Relaxed structures: Fm-3m CdF2(110) on Pnma MoO3(100)

2 cells of CdF2(110) on 3 of MoO3(100), with [1-10] along [001]; the film is strained by +2.8% and +2.6% in the plane and −2.8% along its normal. The learned potential PET-MAD placed the film on the substrate, for up to three pairs of terminations. DFT then relaxed up to 6 Å on each side of the interface, with the rest of the substrate held and the rest of the film rigid, and the same atoms of each slab alone.

The interface (20 Cd, 40 F, 18 Mo and 54 O atoms), relaxed in r2SCAN+rVV10:
132
Lattice="0 3.9015 0 -11.0606 0 0 0 0 51.84" pbc="T T F"
O -10.141 0.112 6.575
O -6.455 0.112 6.575
O -2.768 0.112 6.575
Mo -10.141 0.282 8.231
Mo -6.454 0.282 8.231
Mo -2.768 0.282 8.231
O -10.143 2.015 8.448
O -6.456 2.015 8.448
O -2.769 2.015 8.448
O -8.299 3.886 8.772
O -4.612 3.886 8.772
O -0.925 3.886 8.772
O -10.143 0.001 10.609
O -6.456 0.001 10.609
O -2.77 0.001 10.609
O -8.3 1.88 10.909
O -4.614 1.88 10.909
O -0.927 1.88 10.909
Mo -8.297 3.609 11.137
Mo -4.61 3.609 11.137
Mo -0.923 3.609 11.137
O -8.296 3.767 12.802
O -4.609 3.767 12.802
O -0.922 3.767 12.802
O -10.139 1.817 13.396
O -6.452 1.817 13.396
O -2.765 1.817 13.396
Mo -10.139 1.651 15.062
Mo -6.452 1.651 15.062
Mo -2.765 1.651 15.062
O -10.139 3.819 15.285
O -6.452 3.819 15.285
O -2.765 3.819 15.285
O -8.296 1.95 15.593
O -4.609 1.95 15.593
O -0.922 1.95 15.593
O -10.139 1.951 17.413
O -6.452 1.951 17.413
O -2.765 1.951 17.413
O -8.296 0.082 17.721
O -4.609 0.082 17.721
O -0.922 0.082 17.721
Mo -8.296 2.25 17.944
Mo -4.609 2.25 17.944
Mo -0.922 2.25 17.944
O -8.296 2.085 19.61
O -4.609 2.085 19.61
O -0.922 2.085 19.61
O -10.139 0.134 20.205
O -6.452 0.134 20.205
O -2.765 0.134 20.205
Mo -10.136 0.303 21.866
Mo -6.458 0.303 21.866
Mo -2.768 0.301 21.866
O -10.147 2.032 22.084
O -6.449 2.032 22.084
O -2.768 2.03 22.087
O -8.298 0.003 22.375
O -4.607 0.001 22.405
O -0.928 0.002 22.407
O -10.138 3.897 24.204
O -6.458 3.897 24.203
O -2.769 3.898 24.242
O -8.298 1.867 24.549
O -4.61 1.866 24.527
O -0.926 1.866 24.523
Mo -4.623 3.596 24.738
Mo -0.915 3.595 24.731
Mo -8.299 3.604 24.784
O -8.296 3.758 26.436
O -4.713 3.772 26.399
O -0.834 3.772 26.394
F -9.854 1.836 28.395
F -6.876 1.835 28.389
F -4.301 1.836 28.502
F -1.378 1.837 28.503
Cd -5.583 3.788 28.652
Cd -0.094 3.788 28.663
Cd -8.37 1.831 30.185
Cd -2.843 1.833 30.265
F -9.694 3.781 30.333
F -7.045 3.781 30.326
F -4.178 3.782 30.385
F -1.505 3.782 30.388
F -9.761 1.842 32.127
F -6.993 1.841 32.124
F -4.25 1.841 32.157
F -1.444 1.841 32.157
Cd -5.62 3.79 32.181
Cd -0.07 3.79 32.183
Cd -8.378 1.833 33.988
Cd -2.847 1.833 33.988
F -9.748 3.785 33.989
F -7.007 3.785 33.988
F -4.218 3.785 33.989
F -1.477 3.785 33.988
F -9.772 1.834 35.836
F -6.983 1.834 35.837
F -4.242 1.834 35.836
F -1.453 1.834 35.837
Cd -5.612 3.783 35.837
Cd -0.082 3.783 35.837
Cd -8.378 1.833 37.685
Cd -2.847 1.833 37.685
F -9.748 3.785 37.685
F -7.007 3.785 37.684
F -4.218 3.785 37.685
F -1.477 3.785 37.684
F -9.772 1.834 39.533
F -6.983 1.834 39.534
F -4.242 1.834 39.533
F -1.453 1.834 39.534
Cd -5.612 3.783 39.533
Cd -0.082 3.783 39.533
Cd -8.377 1.832 41.341
Cd -2.847 1.832 41.341
F -9.749 3.782 41.375
F -7.006 3.783 41.378
F -4.219 3.782 41.375
F -1.475 3.783 41.378
F -9.806 1.834 43.165
F -6.946 1.831 43.168
F -4.276 1.834 43.165
F -1.416 1.831 43.168
Cd -5.61 3.783 43.31
Cd -0.08 3.783 43.31
Cd -8.377 1.835 44.885
Cd -2.846 1.835 44.885
F -9.658 3.787 45.084
F -7.104 3.781 45.074
F -4.128 3.787 45.084
F -1.573 3.781 45.074

The strained slab of Fm-3m CdF2(110) alone (20 Cd and 40 F atoms), relaxed in r2SCAN+rVV10:
60
Lattice="0 3.9015 0 -11.0606 0 0 0 0 30.24" pbc="T T F"
F -9.886 1.805 6.819
F -6.907 1.811 6.816
F -4.356 1.806 6.818
F -1.375 1.81 6.817
Cd -5.631 3.759 7
Cd -0.1 3.758 6.999
Cd -8.396 1.807 8.586
Cd -2.866 1.808 8.586
F -9.731 3.758 8.71
F -7.06 3.758 8.712
F -4.201 3.759 8.711
F -1.529 3.758 8.71
F -9.791 1.806 10.5
F -7.001 1.809 10.499
F -4.261 1.807 10.5
F -1.471 1.809 10.499
Cd -5.631 3.759 10.539
Cd -0.1 3.758 10.539
Cd -8.396 1.807 12.346
Cd -2.866 1.807 12.346
F -9.767 3.759 12.347
F -7.026 3.759 12.346
F -4.237 3.759 12.347
F -1.496 3.759 12.346
F -9.791 1.808 14.194
F -7.002 1.808 14.195
F -4.261 1.808 14.194
F -1.471 1.808 14.195
Cd -5.631 3.758 14.195
Cd -0.101 3.758 14.195
Cd -8.396 1.807 16.043
Cd -2.866 1.807 16.043
F -9.767 3.759 16.044
F -7.026 3.759 16.043
F -4.237 3.759 16.044
F -1.496 3.759 16.043
F -9.791 1.808 17.891
F -7.002 1.808 17.892
F -4.261 1.808 17.891
F -1.471 1.808 17.892
Cd -5.631 3.758 17.891
Cd -0.101 3.758 17.891
Cd -8.396 1.806 19.699
Cd -2.865 1.806 19.699
F -9.768 3.756 19.733
F -7.024 3.758 19.736
F -4.238 3.756 19.733
F -1.494 3.758 19.736
F -9.824 1.808 21.523
F -6.965 1.805 21.526
F -4.294 1.808 21.523
F -1.435 1.805 21.526
Cd -5.629 3.757 21.668
Cd -0.098 3.757 21.668
Cd -8.395 1.809 23.243
Cd -2.865 1.809 23.243
F -9.677 3.761 23.443
F -7.122 3.755 23.432
F -4.146 3.761 23.443
F -1.592 3.755 23.432
